Relaxed point defects in Co2AlSi2 (P-3m1)

Each is one defect in a periodic cell, named by the atoms that it adds and removes. Nearby atoms may have rearranged, and its site needn't be the most stable one. Unless it was free, the lattice is the bulk crystal's, which may come from another functional.

Mg in place of one Co atom (Al14Co27MgSi28), relaxed in r2SCAN:
70
Lattice="3.8935 0 -9.1666 7.7871 6.7438 0 1.9468 -10.1157 0" pbc="T T T"
Al 9.735 3.372 -9.134
Mg 5.839 -7.868 -8.386
Co 7.781 -4.501 -8.427
Co 11.686 -4.485 -8.425
Co 5.835 -1.117 -8.426
Co 9.742 -1.126 -8.428
Co 7.773 2.247 -8.417
Co 11.69 2.239 -8.425
Si 9.726 -5.625 -7.572
Si 3.891 -2.237 -7.576
Si 7.784 -2.249 -7.579
Si 9.745 1.121 -7.573
Si 5.842 -5.353 -7.522
Si 11.45 -2.38 -7.524
Si 6.065 0.99 -7.516
Si 3.857 -4.481 -6.165
Si 7.827 -4.479 -6.167
Si 5.836 -1.168 -6.165
Si 9.7 -1.097 -6.174
Si 7.82 2.27 -6.162
Si 9.74 5.583 -6.165
Si 5.843 -7.869 -5.989
Co 5.843 -5.624 -5.315
Co 3.892 -2.254 -5.324
Co 7.784 -2.249 -5.335
Co 11.688 -2.248 -5.32
Co 5.836 1.125 -5.311
Co 9.732 1.132 -5.328
Co 7.793 4.495 -5.325
Al 3.888 -6.74 -4.561
Al 5.84 -3.377 -4.579
Al 9.738 -3.369 -4.578
Al 3.895 -0.008 -4.561
Al 7.784 -0.001 -4.575
Al 5.847 3.375 -4.556
Al 9.734 3.374 -4.562
Co 9.733 -1.125 -3.869
Co 5.833 -7.869 -3.775
Co 3.891 -4.497 -3.834
Co 7.789 -4.489 -3.842
Co 1.946 -1.118 -3.833
Co 5.845 -1.129 -3.836
Co 7.792 2.241 -3.838
Si 3.894 -9 -2.968
Si 5.839 -5.61 -2.983
Si 7.778 -2.256 -2.987
Si 3.895 -2.249 -2.998
Si 5.851 1.116 -2.981
Si 9.73 1.134 -2.983
Si 7.786 4.5 -2.997
Si 9.732 -1.124 -1.684
Si 3.904 -4.462 -1.603
Si 7.777 -4.523 -1.608
Si 1.971 -1.15 -1.602
Si 5.806 -1.133 -1.604
Si 3.925 2.253 -1.575
Si 7.768 2.272 -1.606
Co 7.789 4.444 -0.756
Co 1.948 -5.661 -0.695
Co 5.883 -5.587 -0.743
Co 3.893 -2.247 -0.749
Co 7.822 -2.226 -0.696
Co 1.905 1.143 -0.68
Co 5.799 1.145 -0.741
Al 3.983 -6.689 -0.2
Al 7.698 0.051 -0.204
Al 7.785 6.637 -0.202
Al 1.951 -3.36 -0.034
Al 5.828 -3.371 -0.033
Al 3.899 -0.01 -0.03

Mg in place of one Al atom (Al13Co28MgSi28), relaxed in r2SCAN:
70
Lattice="3.8935 0 -9.1666 7.7871 6.7438 0 1.9468 -10.1157 0" pbc="T T T"
Al 7.793 -6.735 -9.163
Al 5.849 -3.376 -9.164
Al 9.73 -3.371 -9.163
Mg 3.897 0.002 -9.165
Co 5.843 -7.811 -8.415
Co 7.791 -4.494 -8.421
Co 11.636 -4.521 -8.414
Co 5.891 -1.15 -8.415
Co 9.729 -1.117 -8.417
Co 11.683 2.24 -8.418
Co 7.799 2.254 -8.419
Si 5.844 -5.616 -7.566
Si 9.738 -5.618 -7.565
Si 3.897 -2.256 -7.577
Si 7.792 -2.245 -7.565
Si 11.675 -2.239 -7.576
Si 5.854 1.132 -7.578
Si 9.738 1.126 -7.567
Si 5.844 -7.866 -6.181
Si 3.897 -4.495 -6.177
Si 7.79 -4.494 -6.174
Si 5.843 -1.122 -6.181
Si 9.736 -1.124 -6.175
Si 7.791 2.249 -6.178
Si 9.737 5.621 -6.178
Co 5.845 -5.612 -5.318
Co 3.897 -2.247 -5.326
Co 7.796 -2.25 -5.315
Co 11.683 -2.246 -5.323
Co 5.845 1.126 -5.329
Co 9.738 1.125 -5.321
Co 7.787 4.496 -5.315
Al 3.898 -6.742 -4.582
Al 5.845 -3.367 -4.58
Al 9.739 -3.371 -4.577
Al 3.896 0.004 -4.587
Al 7.79 -0.001 -4.584
Al 5.844 3.374 -4.582
Al 9.736 3.374 -4.582
Co 5.848 -7.864 -3.849
Co 3.897 -4.493 -3.843
Co 7.79 -4.494 -3.835
Co 1.952 -1.122 -3.84
Co 5.839 -1.118 -3.849
Co 9.738 -1.121 -3.838
Co 7.79 2.244 -3.846
Si 3.898 -8.989 -2.986
Si 5.844 -5.617 -2.986
Si 3.898 -2.244 -2.989
Si 7.792 -2.245 -2.983
Si 5.844 1.126 -2.99
Si 9.738 1.127 -2.987
Si 7.791 4.498 -2.983
Si 3.896 -4.494 -1.597
Si 7.78 -4.5 -1.586
Si 1.959 -1.129 -1.589
Si 5.843 -1.123 -1.599
Si 9.738 -1.112 -1.587
Si 7.791 2.249 -1.598
Si 3.896 2.25 -1.599
Co 1.998 1.153 -0.75
Co 1.951 -5.609 -0.746
Co 5.835 -5.623 -0.746
Co 3.905 -2.251 -0.747
Co 7.743 -2.219 -0.749
Co 5.844 1.126 -0.743
Co 7.791 4.443 -0.749
Al 3.905 0.003 -0.001
Al 7.785 0.008 -0.001
Al 5.841 3.367 -0.001

Mg in place of one Si atom (Al14Co28MgSi27), relaxed in r2SCAN:
70
Lattice="3.8935 0 -9.1666 7.7871 6.7438 0 1.9468 -10.1157 0" pbc="T T T"
Al 3.891 -0.004 -9.151
Al 11.682 0.001 -9.151
Al 7.788 -6.744 -9.149
Co 5.84 -7.869 -8.593
Co 7.792 -4.489 -8.428
Co 11.675 -4.505 -8.428
Co 5.842 -1.134 -8.428
Co 9.726 -1.122 -8.429
Co 7.796 2.248 -8.426
Co 11.677 2.257 -8.428
Si 5.841 -5.598 -7.583
Si 9.731 -5.622 -7.565
Si 11.666 -2.258 -7.585
Si 3.892 -2.242 -7.567
Si 7.786 -2.248 -7.569
Si 5.856 1.113 -7.581
Si 9.743 1.124 -7.566
Mg 5.841 -7.867 -6.24
Si 3.905 -4.491 -6.178
Si 7.776 -4.498 -6.177
Si 5.842 -1.116 -6.178
Si 9.74 -1.133 -6.182
Si 7.785 2.236 -6.177
Si 9.724 5.626 -6.178
Co 5.841 -5.518 -5.298
Co 11.594 -2.3 -5.301
Co 3.888 -2.236 -5.322
Co 7.786 -2.249 -5.323
Co 5.928 1.074 -5.297
Co 9.748 1.124 -5.324
Co 7.779 4.485 -5.322
Al 3.913 -6.751 -4.579
Al 9.712 -3.39 -4.564
Al 5.837 -3.344 -4.562
Al 3.892 0.02 -4.579
Al 7.811 -0.01 -4.564
Al 5.824 3.36 -4.577
Al 9.734 3.372 -4.59
Co 5.842 -7.866 -3.773
Co 3.888 -4.487 -3.836
Co 7.786 -4.497 -3.832
Co 1.944 -1.137 -3.836
Co 5.839 -1.122 -3.833
Co 9.733 -1.125 -3.848
Co 7.795 2.252 -3.836
Si 3.902 -8.995 -2.992
Si 5.838 -5.622 -2.979
Si 3.888 -2.242 -2.984
Si 7.783 -2.25 -2.992
Si 5.84 1.128 -2.979
Si 9.742 1.133 -2.995
Si 7.786 4.489 -2.984
Si 3.893 -4.49 -1.596
Si 7.781 -4.499 -1.594
Si 1.946 -1.127 -1.596
Si 5.837 -1.125 -1.595
Si 9.736 -1.124 -1.635
Si 3.896 2.244 -1.575
Si 7.791 2.249 -1.595
Co 1.949 -5.599 -0.761
Co 7.769 -2.258 -0.761
Co 1.961 1.109 -0.755
Co 5.836 -5.617 -0.731
Co 3.893 -2.246 -0.738
Co 5.851 1.121 -0.731
Co 7.785 4.499 -0.738
Al 1.946 -3.372 -0.004
Al 5.84 -3.37 -0.001
Al 3.894 0 0.001
Al 5.84 3.372 -0.004
